Relaxed structures from a DFT study of these cases:
- bulk polar (Pca21) Hf0.5Zr0.5O2; ordered alloy, stress-free
- bulk fcc Ni; stress-free
- a shorted capacitor of polar (Pca21) Hf0.5Zr0.5O2 (001) between Ni(001) electrodes; 8 cation planes thick, ordered alloy, fcc Ni strained to fit the film, abrupt single-domain model

They can include metastable forms, forms that only their symmetry keeps from distorting, and reference structures, such as a clean host or a free molecule. Many lattices were held, and may come from another functional. Learned potentials proposed many of the starting structures, and made any amorphous part.

A periodic stack of film and electrode (16 Hf, 54 Ni, 64 O and 16 Zr atoms, net moment 37.1 μB), relaxed in r2SCAN+rVV10 with its third lattice vector free:
150
Lattice="5.2469 5.0351 0 -5.2438 5.0351 0 -1.2521 3.3294 31.4049" pbc="T T T"
Zr -2.752 2.662 0.006
Zr 2.45 2.665 0.006
Hf -0.147 9.918 0.034
Hf -0.153 4.889 0.085
O 3.358 5.947 0.644
O 0.713 1.596 0.67
O -1.888 5.978 0.661
O 0.745 6.618 0.7
O -1.222 3.565 1.296
O -3.85 4.002 1.265
O 1.388 3.978 1.288
O -1.207 8.605 1.279
Hf 0.192 2.595 2.545
Zr -2.439 4.98 2.549
Zr 2.815 4.978 2.54
Hf 0.198 7.633 2.53
O -0.661 0.9 3.222
O -0.658 5.937 3.215
O -3.293 6.688 3.204
O 1.961 6.688 3.205
O -1.359 3.582 3.797
O 1.241 3.99 3.795
O -1.36 8.616 3.792
O 1.242 9.025 3.789
Hf -0.15 4.941 5.07
Zr 2.475 7.648 5.08
Zr -2.771 7.651 5.08
Hf -0.149 9.973 5.071
O 0.692 1.626 5.739
O -1.921 5.911 5.712
O 3.326 5.911 5.717
O 0.695 6.661 5.741
O -1.207 3.573 6.328
O 1.392 3.988 6.325
O -1.206 8.607 6.328
O 1.394 9.024 6.325
Hf 0.188 2.617 7.594
Zr -2.433 4.959 7.604
Zr 2.811 4.959 7.604
Hf 0.191 7.652 7.596
O -3.281 6.695 8.232
O 1.965 6.695 8.235
O -0.653 5.933 8.261
O 4.592 5.933 8.263
O -1.354 3.574 8.854
O 1.245 3.992 8.853
O -1.354 8.609 8.854
O 1.247 9.029 8.857
Hf -0.154 4.939 10.123
Zr -2.776 7.64 10.127
Zr 2.471 7.641 10.128
Hf -0.157 9.975 10.12
O -1.942 5.885 10.735
O 3.304 5.889 10.74
O -4.564 6.671 10.765
O 0.68 6.675 10.767
O -1.214 3.558 11.387
O 1.384 3.989 11.379
O -1.217 8.594 11.386
O 1.382 9.025 11.389
Hf 0.203 2.599 12.637
Zr -2.433 4.959 12.641
Zr 2.818 4.958 12.647
Hf 0.198 7.65 12.635
O -0.612 5.88 13.219
O -3.231 6.733 13.21
O 1.994 6.729 13.226
O -0.608 10.904 13.22
O -1.339 3.537 13.922
O 1.272 4.005 13.905
O -1.326 8.583 13.93
O 1.27 9.038 13.937
Hf -0.186 4.931 15.101
Hf -0.169 9.975 15.149
Zr 2.447 7.64 15.165
Zr -2.792 7.668 15.172
O -1.998 5.848 15.596
O 3.252 5.829 15.591
O 0.603 6.72 15.647
O -4.654 6.785 15.556
O 1.285 4.11 16.449
O -1.325 3.59 16.504
O -1.243 8.565 16.483
O 1.308 9.043 16.511
Hf -5.072 7.626 17.496
Zr -2.519 5.096 17.585
Hf 0.201 7.522 17.578
Zr -2.394 9.997 17.586
O -3.091 7.064 17.716
O -0.455 10.801 17.834
O 2.073 6.79 17.887
O -0.594 5.705 18.131
Ni 0.317 4.537 19.636
Ni -3.293 7.78 19.589
Ni 0.108 11.065 19.729
Ni 1.996 6.368 19.811
Ni -1.458 2.935 19.91
Ni -1.404 6.318 19.882
Ni -3.206 4.564 19.994
Ni -1.608 9.484 19.99
Ni 0.261 8.06 20.07
Ni -4.977 7.882 21.501
Ni -3.305 9.562 21.548
Ni -1.434 4.587 21.604
Ni 0.306 6.248 21.625
Ni -3.233 6.267 21.591
Ni -1.53 11.271 21.604
Ni -1.509 7.891 21.675
Ni 2.031 7.939 21.679
Ni 0.246 9.673 21.709
Ni 0.264 4.546 23.364
Ni -1.479 6.237 23.39
Ni 2.006 6.227 23.384
Ni -3.249 7.934 23.369
Ni 0.265 7.937 23.403
Ni 3.768 7.93 23.373
Ni -1.505 9.611 23.386
Ni 2.022 9.622 23.397
Ni 0.26 11.312 23.394
Ni 0.262 6.244 25.132
Ni -3.239 6.269 25.14
Ni -1.487 7.944 25.148
Ni 2.01 7.913 25.142
Ni -1.49 4.562 25.151
Ni -4.987 7.926 25.153
Ni -3.23 9.606 25.156
Ni 0.258 9.619 25.155
Ni -1.489 11.283 25.153
Ni 0.268 4.571 26.896
Ni -1.487 6.262 26.873
Ni 2.017 6.262 26.933
Ni -3.222 7.922 26.92
Ni 0.247 7.914 26.908
Ni 3.757 7.9 26.916
Ni 2.001 9.606 26.882
Ni 0.254 11.306 26.933
Ni -1.488 9.625 26.95
Ni -1.489 4.565 28.547
Ni -3.256 9.614 28.607
Ni 0.278 9.612 28.594
Ni -3.221 6.147 28.65
Ni 0.241 6.149 28.665
Ni -4.979 8.033 28.695
Ni 2.003 8.032 28.666
Ni -1.496 7.966 28.753
Ni -1.491 11.2 28.903
O 2.508 7.085 30.192
O -2.76 7.165 30.183
O -0.175 7.226 30.164
O -0.224 12.05 30.194
